Relaxed structures: amorphous SiO2/HfO2 with an oxide layer of 75% La and 25% Sr

Each slab has the added oxide between SiO2 below and HfO2 above. Learned potentials melted, quenched and relaxed it. DFT then relaxed only its middle, for up to 12 steps.

A slab (Hf24La6O107Si24Sr2), relaxed in r2SCAN:
163
Lattice="10.5 0 0 0 10.5 0 0 0 30" pbc="T T F"
O 2.996 5.014 5.316
O 5.366 3.873 5.717
O 5.246 6.572 5.656
Si 4.455 5.193 6.018
O 0.257 4.085 6.28
O 7.318 8.254 6.251
Si 1.819 4.564 6.383
O 7.016 1.911 6.455
O 10.146 8.079 6.605
Si 5.887 7.631 6.741
O 3.101 0.407 6.837
O 2.465 3.141 6.904
Si 5.922 2.995 6.977
O 1.563 6.036 7.047
O 4.772 8.794 6.994
Si 8.675 8.676 7.089
O 8.685 10.321 7.138
O 2.119 8.527 7.423
Si 8.118 1.306 7.489
Si 0.922 7.451 7.486
Si 3.167 1.871 7.585
O 9.255 2.443 7.6
Si 3.418 9.474 7.57
O 4.739 2.2 7.733
Si 10.026 3.853 7.733
O 4.248 5.209 7.676
O 6.521 4.073 8.068
O 9.201 5.213 8.134
O 6.17 6.789 8.114
O 8.483 7.932 8.514
Si 5.619 5.339 8.587
O 7.323 1.287 8.904
O 0.644 3.569 8.887
O 2.486 1.594 9.04
Si 9.276 6.598 9.033
O 0.328 7.123 8.979
O 3.622 9.763 9.172
Si 1.524 2.611 9.914
O 5.194 5.103 10.098
Si 7.264 1.575 10.482
O 8.868 6.326 10.562
Si 3.468 9.185 10.649
O 0.555 1.738 10.848
O 6.089 2.646 10.826
O 3.641 7.569 10.775
O 8.579 2.329 10.97
O 2.433 3.5 10.951
O 6.848 7.932 11.125
O 7.116 0.13 11.219
Si 5.774 4.162 11.295
O 2.05 9.547 11.331
Si 7.663 6.585 11.628
O 4.732 9.739 11.553
O 7.019 5.078 11.775
Si 6.302 9.34 11.796
Si 9.869 2.112 11.922
O 2.622 5.732 12.292
Si 3.645 7.011 12.312
O 4.61 3.97 12.402
Si 2.983 4.106 12.364
O 10.216 3.479 12.723
O 5.1 6.721 12.874
Si 1.717 9.193 12.917
O 9.658 0.909 12.972
O 8.254 6.876 13.106
O 0.361 8.332 13.156
O 2.969 8.13 13.307
La 0.153 5.638 13.438
O 6.525 9.255 13.395
O 2.412 3.698 13.791
O 1.981 10.493 13.784
La 8.927 9.423 13.998
Hf 6.388 6.77 14.456
Sr 4.34 10.243 14.485
Sr 0.892 1.94 14.625
O 6.682 4.912 14.919
O 10.18 5.152 15.469
O 7.641 7.908 15.625
O 4.851 6.665 15.684
O 9.512 0.227 15.832
O 3.676 1.778 15.834
La 4.37 4.172 15.986
O 2.593 9.473 16.436
La 8.312 4.494 16.496
O 5.189 9.038 16.545
O 2.708 5.898 16.793
O 6.2 2.901 16.895
Hf 3.607 7.748 16.974
O 1.141 1.967 17.087
Hf 2.829 0.75 17.247
Si 8.939 0.404 17.299
Hf 6.753 8.256 17.409
O 8.476 1.979 17.616
O 7.176 6.207 17.668
O 7.67 10.01 17.674
Si 6.939 2.435 18.227
La 1.118 5.698 18.397
O 10.004 0.167 18.529
O 4.221 0.412 18.585
O 9.913 4.025 18.644
O 4.611 4.359 18.716
O 4.866 7.315 18.65
O 2.318 7.971 18.66
Hf 0.419 2.196 18.924
O 10.164 7.583 18.861
O 7.308 3.836 19.031
Hf 6.077 5.645 19.247
O 1.788 0.638 19.366
O 6.562 1.454 19.402
Hf 0.803 9.225 19.444
O 1.945 3.372 19.451
O 7.353 8.21 19.561
O 2.438 5.875 20.313
Hf 3.577 0.38 20.421
Hf 3.522 4.078 20.387
Hf 8.876 4.102 20.421
Hf 8.907 7.311 20.42
Hf 3.536 7.554 20.374
La 7.449 10.341 20.485
O 7.588 5.727 20.602
O 9.829 2.317 20.772
O 2.264 9.15 20.84
O 4.325 2.229 20.941
O 10.096 5.647 20.89
O 4.852 5.805 20.944
O 9.86 9.14 20.911
O 4.883 9.321 20.914
O 3.502 0.494 22.576
O 8.753 0.494 22.566
O 3.503 3.972 22.575
O 8.754 3.971 22.567
O 3.516 7.482 22.572
O 8.767 7.482 22.562
O 0.783 0.484 22.772
O 6.031 0.484 22.771
O 0.783 3.977 22.773
O 6.032 3.977 22.771
O 0.794 7.481 22.763
O 6.042 7.481 22.759
Hf 10.179 5.729 23.049
Hf 10.179 9.231 23.047
Hf 4.915 2.231 23.062
Hf 10.167 2.23 23.056
Hf 4.927 5.73 23.053
Hf 4.926 9.232 23.055
Hf 7.516 7.48 24.147
Hf 2.257 0.482 24.163
Hf 7.51 0.483 24.154
Hf 2.258 3.977 24.162
Hf 7.51 3.977 24.155
Hf 2.265 7.479 24.156
O 3.553 2.233 24.544
O 8.803 2.232 24.535
O 3.561 5.73 24.526
O 8.811 5.729 24.517
O 3.561 9.233 24.527
O 8.812 9.234 24.516
O 1.109 2.23 24.585
O 6.362 2.232 24.584
O 1.12 5.733 24.58
O 6.371 5.735 24.576
O 1.119 9.227 24.578
O 6.372 9.228 24.577

A slab (Hf24La6O107Si24Sr2), relaxed in r2SCAN:
163
Lattice="10.5 0 0 0 10.5 0 0 0 29" pbc="T T F"
O 10.183 8.895 5.012
O 0.717 1.18 5.235
O 9.416 6.224 5.283
O 10.373 3.712 5.361
O 7.665 4.291 5.633
O 4.187 0.811 5.73
Si 0.645 10.102 5.707
O 5.076 3.48 5.775
Si 9.2 7.764 5.778
O 7.568 8.087 5.832
O 2.51 2.918 5.912
Si 9.216 4.729 5.937
O 2.205 9.547 5.863
Si 0.905 2.618 6.038
O 4.89 8.663 6.185
Si 3.995 2.358 6.304
O 5.842 6.102 6.342
Si 6.223 4.49 6.381
Si 3.746 9.859 6.404
Si 6.169 7.696 6.641
O 10.27 10.38 7.04
O 9.73 7.758 7.313
O 9.373 4.705 7.567
O 0.59 2.769 7.658
O 4.166 2.169 7.924
O 6.368 3.982 7.909
O 3.679 10.112 8.024
Si 9.988 9.17 8.054
O 6.127 0.39 8.206
O 6.428 7.874 8.264
Si 10.389 3.931 8.58
Si 4.596 0.791 8.687
O 0.977 9.071 8.675
O 8.571 9.499 8.731
O 3.868 4.687 8.775
O 2.606 6.954 9.026
Si 7.487 0.187 9.111
O 1.181 4.791 9.107
O 8.228 1.614 9.164
Si 5.401 4.356 9.176
Si 2.617 5.393 9.573
Si 6.911 7.057 9.587
Si 1.71 8.094 9.723
O 6.005 5.742 9.825
O 8.497 6.761 9.754
O 9.67 3.514 9.957
O 4.105 0.722 10.214
O 5.501 3.213 10.319
Si 8.846 2.243 10.526
O 0.524 7.378 10.555
O 7.018 10.435 10.648
O 2.748 8.888 10.715
O 6.498 7.964 10.891
Si 9.472 7.274 10.985
O 2.965 5.432 11.151
Si 3.111 10.42 11.237
O 9.719 1.162 11.313
O 8.981 8.802 11.349
O 1.762 0.719 11.5
O 7.741 2.877 11.567
Si 7.4 9.186 11.602
Si 6.12 3.034 11.824
La 4.437 7.08 12.174
O 9.327 6.48 12.334
Si 0.462 1.19 12.439
O 4.032 10.097 12.539
O 5.485 1.793 12.608
O 5.807 4.427 12.641
O 0.603 2.753 12.815
O 7.161 9.194 13.145
La 9.33 4.362 13.435
Sr 2.703 4.015 13.478
O 0.176 0.135 13.633
Si 4.501 0.859 13.569
O 3.189 1.656 13.98
O 3.752 6.555 14.001
La 9.226 8.476 14.152
Si 6.158 4.468 14.326
O 7.39 3.432 14.467
O 6.628 5.967 14.652
O 5.245 0.193 14.811
O 4.787 3.959 15.016
O 9.443 6.39 15.017
O 1.766 5.421 15.223
O 10.106 3.719 15.337
Sr 1.747 0.805 15.784
O 7.7 8.665 15.933
Hf 3.183 6.647 15.977
O 2.256 8.467 16.043
O 5.174 7.819 16.299
Hf 5.989 9.595 16.29
Hf 0.074 5.442 16.419
Hf 7.17 6.653 16.583
La 8.353 2.736 16.735
Hf 4.683 3.351 17.001
O 6.133 1.875 17.14
O 6.642 4.663 17.144
O 3.104 2.252 17.274
O 3.779 5.221 17.401
O 9.044 6.617 17.541
O 9.447 0.751 17.607
O 1.526 6.457 17.593
O 9.935 4.131 17.785
Hf 1.94 8.608 18.038
O 2.288 0.025 18.095
O 6.054 10.086 18.191
O 6.436 6.798 18.426
O 3.376 7.724 18.931
O 5.011 3.271 19.051
O 0.255 8.684 19.081
Hf 6.221 1.546 19.224
O 7.597 3.158 19.178
Hf 6.374 4.886 19.246
Hf 2.684 5.549 19.195
Hf 2.668 1.653 19.288
O 2.051 3.613 19.324
Hf 9.532 10.351 19.318
Hf 9.433 7.12 19.477
O 8.279 8.685 19.579
La 5.515 8.421 19.716
La 10.095 3.518 19.864
O 4.404 0.786 20.039
O 0.758 1.003 20.03
O 7.891 0.726 20.127
O 4.549 5.702 20.11
O 8.09 5.671 20.146
O 0.742 5.884 20.08
O 6.163 7.295 21.748
O 2.66 2.049 21.752
O 6.159 2.046 21.752
O 9.666 2.051 21.753
O 2.658 7.298 21.75
O 9.67 7.301 21.751
O 2.656 4.771 21.948
O 6.159 4.769 21.945
O 9.66 4.771 21.945
O 6.16 10.019 21.946
O 2.661 10.021 21.951
O 9.662 10.021 21.95
Hf 0.911 0.636 22.238
Hf 4.409 0.635 22.237
Hf 7.909 0.633 22.237
Hf 0.909 5.888 22.234
Hf 4.407 5.883 22.23
Hf 7.908 5.883 22.233
Hf 2.656 3.298 23.337
Hf 6.157 3.297 23.337
Hf 9.659 3.3 23.337
Hf 2.66 8.547 23.337
Hf 6.16 8.545 23.335
Hf 9.663 8.549 23.339
O 0.91 2.007 23.71
O 4.408 2.002 23.71
O 7.905 2.002 23.708
O 4.411 7.25 23.704
O 0.91 7.255 23.711
O 7.911 7.252 23.704
O 0.906 4.449 23.764
O 4.408 4.443 23.758
O 7.908 4.444 23.759
O 0.912 9.697 23.767
O 4.412 9.692 23.762
O 7.908 9.693 23.763

A slab (Hf24La6O107Si24Sr2), relaxed in r2SCAN:
163
Lattice="10.5 0 0 0 10.5 0 0 0 29" pbc="T T F"
O 1.71 0.561 5.237
O 2.025 3.406 5.365
O 2.77 6.049 5.627
O 9.518 6.581 5.617
O 8.828 3.955 5.676
O 4.935 7.755 5.74
O 2.35 8.626 5.745
O 10.242 9.147 5.711
Si 1.447 2 5.958
O 10.325 1.927 6.081
Si 1.227 9.735 6.08
O 7.623 1.511 6.186
Si 3.375 7.465 6.196
Si 2.111 4.739 6.341
O 7.717 8.217 6.292
Si 9.323 7.994 6.399
Si 8.882 2.516 6.453
Si 9.522 5.212 6.46
Si 6.15 8.318 6.712
O 0.576 4.932 6.839
O 5.924 9.937 6.804
Si 6.875 0.625 7.352
O 2.175 1.933 7.415
O 3.033 4.495 7.636
O 1.116 10.161 7.67
O 8.635 5.38 7.827
O 3.365 7.484 7.821
O 9.944 7.774 7.905
O 8.842 2.826 8.051
O 5.944 7.46 8.092
O 8.086 10.448 8.197
O 5.98 1.523 8.344
Si 1.67 0.915 8.568
Si 8.258 4.146 8.802
Si 4.543 7.228 8.91
O 6.67 3.954 9.026
O 0.128 1.339 9.14
Si 9.175 0.587 9.283
Si 2.98 4.589 9.267
Si 9.33 8.123 9.437
O 4.077 5.786 9.626
Si 6.622 2.344 9.678
O 1.455 5.004 9.682
O 2.636 0.778 9.793
O 7.743 8.21 9.785
O 9.709 9.668 9.989
O 8.069 1.54 10.11
O 3.482 3.225 10.061
O 9.274 4.435 10.059
O 4.909 8.21 10.117
O 10.084 6.959 10.252
Si 0.054 5.398 10.451
Si 6.439 8.078 10.796
Si 3.267 1.786 10.919
O 6.018 2.622 11.137
O 6.591 6.621 11.397
O 4.4 0.765 11.475
O 6.257 9.39 11.777
O 0.317 5.306 12.014
O 2.341 2.221 12.145
Si 4.835 9.991 12.41
O 3.621 8.87 12.457
La 4.814 5.437 12.657
La 9.236 10.496 12.703
Si 6.479 2.802 12.755
O 7.228 4.209 12.809
O 1.27 7.653 12.846
O 1.449 10.357 12.83
O 10.401 1.963 13.11
Si 1.421 1.481 13.299
O 7.343 1.526 13.293
Si 1.127 6.035 13.293
Si 2.179 8.93 13.289
O 2.615 5.444 13.425
La 8.271 6.194 13.384
O 8.598 8.436 13.483
O 5.185 2.95 13.737
O 5.834 6.874 13.885
O 5.066 10.386 13.939
O 0.013 5.786 14.413
O 1.883 1.759 14.819
O 9.968 10.204 14.842
O 2.481 8.926 14.856
Hf 6.405 1.039 15.141
La 4.785 8.105 15.444
Sr 10.091 3.202 15.517
Hf 8.69 8.767 15.487
O 6.939 9.638 15.574
La 3.519 3.434 15.836
O 8.232 6.806 15.791
O 4.467 5.712 15.999
O 7.884 1.696 16.301
O 5.075 1.67 16.461
O 1.525 4.355 16.556
La 1.327 10.433 16.597
O 3.469 9.408 17.328
O 9.504 9.473 17.293
O 10.203 1.725 17.618
O 2.779 1.661 17.652
Hf 8.206 6.141 17.721
O 10.163 7.046 17.678
O 6.242 7.611 17.661
O 6.648 4.958 17.849
O 2.851 6.796 17.813
Hf 4.857 5.904 17.924
Hf 8.473 0.596 17.968
O 9.45 4.518 18.021
Hf 1.139 5.695 17.951
Hf 4.455 0.459 18.081
O 6.466 0.086 18.206
O 4.068 4.094 18.297
O 1.251 9.431 18.887
Sr 6.364 2.991 18.956
Hf 10.143 2.959 19.234
Hf 2.935 8.28 19.227
Hf 10.052 8.4 19.23
Hf 2.801 2.852 19.301
Hf 6.489 8.726 19.348
O 1.291 4.267 19.35
O 8.374 9.608 19.524
O 8.401 1.884 19.588
O 8.179 7.037 19.565
O 4.598 9.504 19.59
O 4.489 1.712 19.723
O 4.665 6.923 19.739
O 1.161 1.739 19.817
O 1.173 7.019 19.779
O 2.937 2.921 21.388
O 6.437 2.929 21.393
O 9.931 2.925 21.382
O 2.946 8.17 21.383
O 6.452 8.177 21.387
O 9.936 8.171 21.378
O 2.944 0.394 21.575
O 6.442 0.398 21.582
O 9.939 0.398 21.572
O 2.942 5.643 21.584
O 6.441 5.649 21.59
O 9.941 5.643 21.579
Hf 1.19 1.51 21.861
Hf 4.692 1.513 21.873
Hf 8.19 1.517 21.867
Hf 1.191 6.756 21.865
Hf 4.692 6.761 21.872
Hf 8.194 6.764 21.869
Hf 2.938 4.172 22.975
Hf 6.439 4.178 22.98
Hf 9.938 4.173 22.971
Hf 2.944 9.424 22.966
Hf 6.447 9.426 22.972
Hf 9.942 9.425 22.962
O 1.183 2.876 23.336
O 4.685 2.879 23.349
O 8.191 2.883 23.345
O 1.192 8.128 23.331
O 4.697 8.129 23.342
O 8.202 8.133 23.344
O 1.193 0.07 23.386
O 4.692 0.07 23.396
O 8.195 0.076 23.393
O 1.189 5.319 23.399
O 4.686 5.322 23.404
O 8.191 5.327 23.4

A slab (Hf24La6O107Si24Sr2), relaxed in r2SCAN:
163
Lattice="10.5 0 0 0 10.5 0 0 0 29" pbc="T T F"
O 8.546 9.016 5.05
O 9.991 1.163 5.247
O 8.214 6.169 5.279
O 1.482 3.083 5.675
O 9.409 3.753 5.692
Si 7.879 7.685 5.813
Si 9.007 10.452 5.801
O 6.736 4.058 5.876
O 7.59 0.715 6.018
Si 10.462 2.546 6.036
O 2.165 5.665 5.959
O 6.249 7.796 5.969
Si 8.198 4.75 6.122
O 4.088 3.887 6.296
O 3.49 7.952 6.262
Si 2.477 4.132 6.443
O 5.176 10.099 6.485
Si 4.969 8.501 6.707
Si 5.566 3.624 6.924
Si 2.273 7.023 6.857
O 0.841 7.789 6.906
Si 6.334 0.602 7.037
O 9.816 9.944 7.126
O 5.664 2.043 7.237
O 8.616 7.689 7.251
O 10.492 2.224 7.619
Si 10.016 8.405 7.627
O 8.33 4.993 7.739
O 2.137 4.033 8.028
O 5.89 4.426 8.323
O 4.992 8.235 8.295
O 6.987 0.029 8.402
O 2.608 6.528 8.382
Si 7.31 4.896 9.003
O 2.049 1.511 9.106
Si 0.451 1.759 9.084
Si 5.62 9.582 9.137
Si 2.571 5.114 9.168
O 10.421 8.448 9.22
O 4.291 0.007 9.258
O 10.198 0.448 9.737
O 7.891 3.592 9.8
O 3.867 4.971 10.038
Si 3.034 0.644 10.072
O 7.194 6.077 10.076
O 10.461 2.865 10.152
O 1.327 5.267 10.199
Si 0.38 9.58 10.312
O 1.97 9.928 10.527
O 6.148 9.191 10.611
Si 9.123 3.436 10.811
O 3.752 1.657 11.113
O 9.558 4.869 11.412
Si 0.601 5.291 11.63
Si 7.229 6.25 11.71
O 10.113 9.219 11.738
O 0.612 6.905 11.948
La 3.461 6.153 11.967
O 8.413 7.302 12.012
Sr 7.97 0.101 12.148
O 8.542 2.558 12.054
O 5.863 7.064 12.093
Si 5.444 8.687 12.078
O 3.859 8.63 12.195
O 6.054 2.326 12.432
Si 4.388 2.544 12.371
O 7.171 4.822 12.491
O 4.198 4.109 12.61
Si 9.876 7.764 12.572
O 1.409 4.575 12.776
Si 7.299 3.262 12.97
O 6.064 9.671 13.151
O 3.64 1.897 13.62
O 9.867 7.626 14.145
O 1.315 10.094 14.236
O 3.301 6.181 14.373
La 3.789 10.28 14.44
O 7.777 3.028 14.479
O 8.922 10.425 14.468
La 2.615 3.917 14.813
O 6.73 6.475 14.99
Si 0.012 10.42 15.116
Sr 1.48 7.532 15.376
O 6.144 1.118 15.64
Hf 4.901 6.451 15.563
Hf 8.145 1.33 15.722
O 10.315 1.491 15.666
O 4.546 8.494 15.663
O 4.815 4.311 15.937
La 8.71 5.997 15.924
O 3.279 1.869 16.123
O 0.63 5.275 16.057
O 0.123 9.438 16.403
Hf 5.013 2.347 16.786
O 8.018 0.32 17.452
La 6.087 9.147 17.526
La 1.276 1.873 17.55
O 7.678 4.162 17.604
O 4.761 6.67 17.577
O 10.026 7.146 17.705
O 2.436 4.056 17.766
O 7.383 6.965 17.801
O 2.388 10.234 17.807
O 2.054 7.24 17.884
Hf 0.832 5.416 18.13
O 4.951 0.757 18.163
O 10.31 3.515 18.273
Hf 0.783 8.974 18.316
Hf 6.092 5.312 18.366
O 5.16 3.434 18.521
O 0.014 0.453 18.812
O 4.654 8.82 19.29
Hf 3.533 0.034 19.385
Hf 8.687 0.123 19.439
Hf 8.702 3.797 19.362
Hf 3.493 7.184 19.361
Hf 8.712 7.195 19.382
Hf 3.453 3.871 19.488
O 9.877 5.529 19.629
O 9.875 8.797 19.716
O 2.624 1.959 19.767
O 4.676 5.551 19.821
O 7.404 9.007 19.761
O 7.878 1.969 19.872
O 7.372 5.417 19.934
O 2.124 5.478 19.889
O 2.172 8.883 19.95
O 3.388 0.196 21.558
O 8.641 0.198 21.567
O 3.387 3.7 21.559
O 8.637 3.701 21.567
O 3.389 7.199 21.558
O 8.64 7.197 21.565
O 0.861 0.203 21.757
O 6.113 0.205 21.757
O 0.859 3.703 21.755
O 6.112 3.704 21.758
O 0.862 7.202 21.756
O 6.114 7.205 21.759
Hf 1.975 1.954 22.042
Hf 7.227 1.954 22.049
Hf 1.976 5.453 22.043
Hf 1.977 8.953 22.043
Hf 7.228 5.454 22.051
Hf 7.228 8.954 22.05
Hf 4.64 0.202 23.143
Hf 9.893 0.202 23.15
Hf 4.64 3.703 23.144
Hf 9.893 3.702 23.149
Hf 4.64 7.203 23.144
Hf 9.892 7.202 23.149
O 3.345 1.951 23.513
O 8.597 1.954 23.522
O 3.347 5.454 23.514
O 8.598 5.455 23.525
O 3.347 8.951 23.516
O 8.599 8.95 23.523
O 0.538 1.954 23.57
O 5.786 1.953 23.571
O 0.54 5.452 23.569
O 5.787 5.453 23.572
O 0.539 8.954 23.569
O 5.787 8.955 23.571

A slab (Hf24La6O107Si24Sr2), relaxed in r2SCAN:
163
Lattice="10.5 0 0 0 10.5 0 0 0 30" pbc="T T F"
O 1.194 2.421 5.417
O 9.444 0.815 5.776
O 3.773 2.955 5.842
O 1.853 4.984 5.799
O 1.628 7.661 5.894
Si 2.246 3.444 6.134
O 3.962 6.274 6.12
O 5.391 8.342 6.05
O 7.312 9.922 6.075
O 5.031 0.62 6.191
Si 0.433 1.247 6.238
O 1.341 10.381 6.195
O 9.752 8.802 6.365
Si 2.404 6.354 6.489
O 6.418 5.698 6.621
Si 0.856 8.887 6.633
Si 8.786 10.09 6.628
Si 4.861 2.137 6.749
Si 5.823 9.786 6.664
O 6.269 3.005 6.761
Si 5.295 6.881 6.764
Si 6.443 4.4 7.614
O 0.125 1.775 7.742
O 2.088 3.343 7.733
O 2.34 6.485 8.118
O 1.108 8.76 8.23
O 8.699 10.322 8.243
O 4.353 1.982 8.3
O 5.719 9.681 8.293
O 5.27 7.155 8.366
O 5.158 4.375 8.609
O 7.704 4.504 8.645
Si 0.986 2.712 8.722
Si 1.553 7.498 9.132
Si 5.941 8.342 9.222
O 8.701 2.112 9.406
O 0.121 3.906 9.369
Si 4.741 3.081 9.467
Si 8.878 3.686 9.482
Si 8.667 0.496 9.714
O 1.746 1.796 9.79
O 0.231 6.964 9.891
O 7.18 7.769 10.054
O 2.689 7.482 10.319
O 7.303 0.116 10.391
O 6.009 2.676 10.425
O 3.518 3.535 10.438
O 4.845 8.883 10.456
O 10.012 0.12 10.589
O 2.106 9.863 10.707
O 8.329 4.052 11.007
Si 2.593 2.301 11.086
Si 3.309 8.808 11.069
Si 10.47 7.076 11.498
Si 6.994 3.19 11.635
Si 0.702 10.091 11.559
O 8.904 6.779 11.698
Si 7.492 7.602 11.679
O 3.641 1.345 11.84
O 1.462 2.871 12.073
O 0.325 8.547 12.072
La 6.084 0.175 12.27
Sr 3.569 5.763 12.392
O 0.814 6.015 12.376
O 6.385 6.595 12.365
O 7.638 2.049 12.517
O 6.067 4.168 12.549
O 7.488 8.924 12.522
O 3.425 8.547 12.643
La 10.139 4.032 12.746
O 1.002 0.283 12.965
Si 6.637 5.403 13.483
O 2.719 4.11 13.909
O 8.176 5.206 13.908
La 2.746 1.746 14.111
O 5.114 1.358 14.405
La 1.735 8.619 14.421
O 5.678 5.605 14.748
O 3.201 6.566 14.725
O 10.47 4.177 15.077
O 6.377 9.734 15.079
Hf 1.927 4.929 15.436
O 2.08 10.496 15.484
Si 5.904 0.743 15.636
O 8.733 8.383 15.637
La 9.083 6.067 15.958
O 0.87 6.764 15.997
Si 7.273 8.816 16.071
O 7.301 1.395 16.216
Hf 4.551 6.547 16.199
La 9.475 2.322 16.445
O 2.13 3.151 16.442
O 6.487 7.454 16.587
O 3.422 8.097 16.889
O 5.082 0.546 17.029
O 8.245 4.087 17.068
O 3.149 5.398 17.153
O 7.216 9.486 17.602
Sr 2.817 10.475 17.696
Hf 1.887 7.206 17.909
O 0.375 2.549 18.289
O 0.879 8.915 18.276
Hf 6.706 0.854 18.359
O 5.942 2.775 18.395
Hf 2.089 3.664 18.387
O 0.763 5.46 18.377
O 5.734 5.862 18.352
Hf 7.148 4.374 18.714
O 8.439 6.254 18.733
O 8.566 1.447 18.765
Hf 7.07 7.712 18.787
O 3.068 1.969 19.017
O 3.094 7.14 19.494
O 8.435 8.833 19.683
O 3.483 4.292 19.778
Hf 10.282 9.204 19.949
Hf 9.911 2.294 20.004
Hf 4.664 2.55 20.022
O 8.681 3.998 19.995
Hf 10.043 5.586 19.982
Hf 4.522 5.986 20.054
O 5.83 0.798 20.168
O 6.006 7.459 20.425
O 0.439 0.559 20.45
O 0.714 3.949 20.476
O 5.948 4.185 20.516
O 0.438 7.392 20.473
O 4.703 2.299 22.13
O 9.953 2.3 22.128
O 4.702 5.802 22.128
O 9.952 5.802 22.127
O 4.702 9.3 22.127
O 9.952 9.303 22.126
O 1.981 2.293 22.324
O 7.23 2.295 22.325
O 1.98 5.792 22.323
O 7.231 5.792 22.326
O 1.98 9.293 22.324
O 7.23 9.293 22.323
Hf 0.867 0.543 22.613
Hf 6.117 0.543 22.611
Hf 0.868 4.043 22.612
Hf 6.118 4.045 22.613
Hf 0.868 7.543 22.61
Hf 6.118 7.543 22.612
Hf 3.453 2.292 23.714
Hf 8.704 2.294 23.714
Hf 3.453 5.793 23.713
Hf 8.704 5.793 23.712
Hf 3.453 9.292 23.712
Hf 8.703 9.293 23.712
O 2.308 0.542 24.138
O 4.749 0.545 24.084
O 7.558 0.543 24.136
O 9.999 0.548 24.086
O 2.307 4.042 24.138
O 4.748 4.047 24.085
O 7.558 4.043 24.141
O 9.999 4.049 24.082
O 2.308 7.542 24.136
O 4.748 7.548 24.085
O 7.559 7.543 24.137
O 9.999 7.548 24.083

A slab (Hf24La6O107Si24Sr2), relaxed in r2SCAN:
163
Lattice="10.5 0 0 0 10.5 0 0 0 29" pbc="T T F"
O 4.05 3.231 5.027
O 6.595 4.036 5.1
O 1.349 4.02 5.28
O 7.47 6.649 5.29
O 6.12 1.372 5.437
O 5.039 7.69 5.446
O 3.249 5.728 5.51
Si 5.555 2.891 5.612
O 6.96 9.418 5.647
O 9.084 4.483 5.699
Si 2.902 4.169 5.76
Si 7.578 5.099 5.864
Si 6.583 7.89 5.927
O 8.576 0.774 6.119
Si 0.034 3.964 6.264
Si 3.808 7.034 6.274
Si 7.029 0.372 6.373
O 2.605 8.134 6.384
O 0.534 10.145 6.616
O 0.008 2.388 6.652
Si 9.966 0.881 6.929
O 5.448 2.96 7.218
Si 1.488 8.949 7.27
O 2.979 3.756 7.351
O 6.995 5.216 7.4
O 0.316 5.029 7.456
O 4.504 6.445 7.648
O 6.71 7.757 7.551
O 0.514 7.755 7.826
O 6.599 0.377 7.997
Si 6.077 6.374 8.118
Si 4.164 3.02 8.175
O 2.411 9.719 8.355
O 9.461 0.794 8.458
Si 0.559 6.25 8.467
O 3.743 1.508 8.584
O 1.302 1.642 9.085
Si 2.541 0.611 9.17
O 1.866 6.123 9.393
O 9.662 6.117 9.402
O 4.842 3.795 9.457
Si 6.296 0.154 9.6
O 7.795 3.972 9.564
O 6.211 6.001 9.679
O 10.484 3.77 9.778
O 5.678 9.222 9.925
Si 9.543 0.402 10.013
Si 6.292 4.352 10.088
Si 9.2 4.697 10.098
O 0.074 9.662 10.274
Si 0.829 2.55 10.383
O 5.752 1.379 10.457
O 7.95 10.473 10.456
O 2.574 0.149 10.747
O 10.067 1.612 10.979
Si 2.216 6.491 10.973
O 2.176 8.161 11.044
Si 1.427 9.557 11.229
O 2.071 2.858 11.321
O 3.726 6.098 11.308
La 5.48 7.503 11.458
O 6.093 4.21 11.65
O 8.939 4.849 11.672
O 7.949 8.167 11.802
La 4.375 2.676 11.953
O 1.108 5.995 11.989
Si 7.675 9.714 12.059
O 0.907 9.81 12.725
O 6.178 9.869 12.69
La 9.711 6.798 12.845
O 8.774 0.069 12.87
La 8.584 3.333 13.488
Si 10.13 10.176 13.767
O 5.948 7.317 13.865
O 6.504 2.926 14.157
O 0.048 1.096 14.427
O 3.956 2.603 14.406
O 9.125 5.238 14.391
O 9.805 8.754 14.446
Hf 5.266 9.246 14.47
O 3.38 9.838 14.718
O 4.967 4.992 14.866
Si 5.258 3.367 15.099
Si 5.482 6.473 15.214
La 2.212 1.21 15.425
O 4.303 7.559 15.633
O 6.26 9.999 15.808
Hf 2.446 8.333 16.168
Sr 9.223 7.013 16.316
O 6.602 6.548 16.355
O 1.222 6.909 16.368
O 1.272 9.915 16.395
O 5.478 3.092 16.666
O 2.408 1.289 17.996
Sr 0.832 3.296 18.038
O 10.112 1.216 18.072
O 10.192 5.385 18.098
O 2.608 8.446 18.145
La 6.429 10.107 18.138
O 7.713 4.891 18.218
O 7.911 8.226 18.165
O 7.436 1.685 18.321
O 2.42 5.093 18.264
O 10.485 8.419 18.328
Hf 6.579 6.644 18.449
Hf 6.369 3.39 18.516
Hf 0.876 10.263 18.464
Hf 1.122 6.678 18.61
O 5.212 8.011 18.869
O 5.249 5.241 18.974
O 4.66 2.899 19.486
O 4.641 10.433 19.609
Hf 3.35 1.459 19.803
Hf 8.882 1.473 19.773
Hf 3.523 4.764 19.819
Hf 9.021 4.982 19.835
O 9.945 3.219 19.902
Hf 9.053 8.464 19.878
Hf 3.663 8.649 19.869
O 10.076 10.237 20.085
O 2.581 6.746 20.244
O 10.228 6.708 20.211
O 7.591 10.145 20.244
O 2.178 10.176 20.224
O 2.251 3.182 20.3
O 7.438 3.3 20.324
O 7.574 6.686 20.265
O 8.697 1.463 21.945
O 8.695 4.96 21.947
O 3.443 8.456 21.945
O 8.693 8.458 21.94
O 3.448 1.462 21.951
O 3.446 4.958 21.952
O 0.918 1.461 22.145
O 6.165 1.458 22.142
O 0.916 4.959 22.146
O 6.165 4.957 22.144
O 0.912 8.459 22.135
O 6.163 8.458 22.134
Hf 2.032 3.211 22.436
Hf 7.281 3.208 22.429
Hf 2.029 6.711 22.43
Hf 7.279 6.709 22.423
Hf 2.029 10.208 22.427
Hf 7.279 10.208 22.422
Hf 4.694 1.456 23.536
Hf 9.943 1.458 23.532
Hf 4.693 4.957 23.537
Hf 9.941 4.959 23.535
Hf 4.692 8.456 23.53
Hf 9.94 8.459 23.527
O 3.395 3.211 23.916
O 8.644 3.211 23.907
O 3.394 6.712 23.907
O 8.642 6.714 23.903
O 3.396 10.207 23.902
O 8.645 10.21 23.897
O 0.586 3.209 23.959
O 5.838 3.205 23.956
O 0.585 6.712 23.953
O 5.837 6.709 23.951
O 0.587 10.206 23.952
O 5.839 10.204 23.952
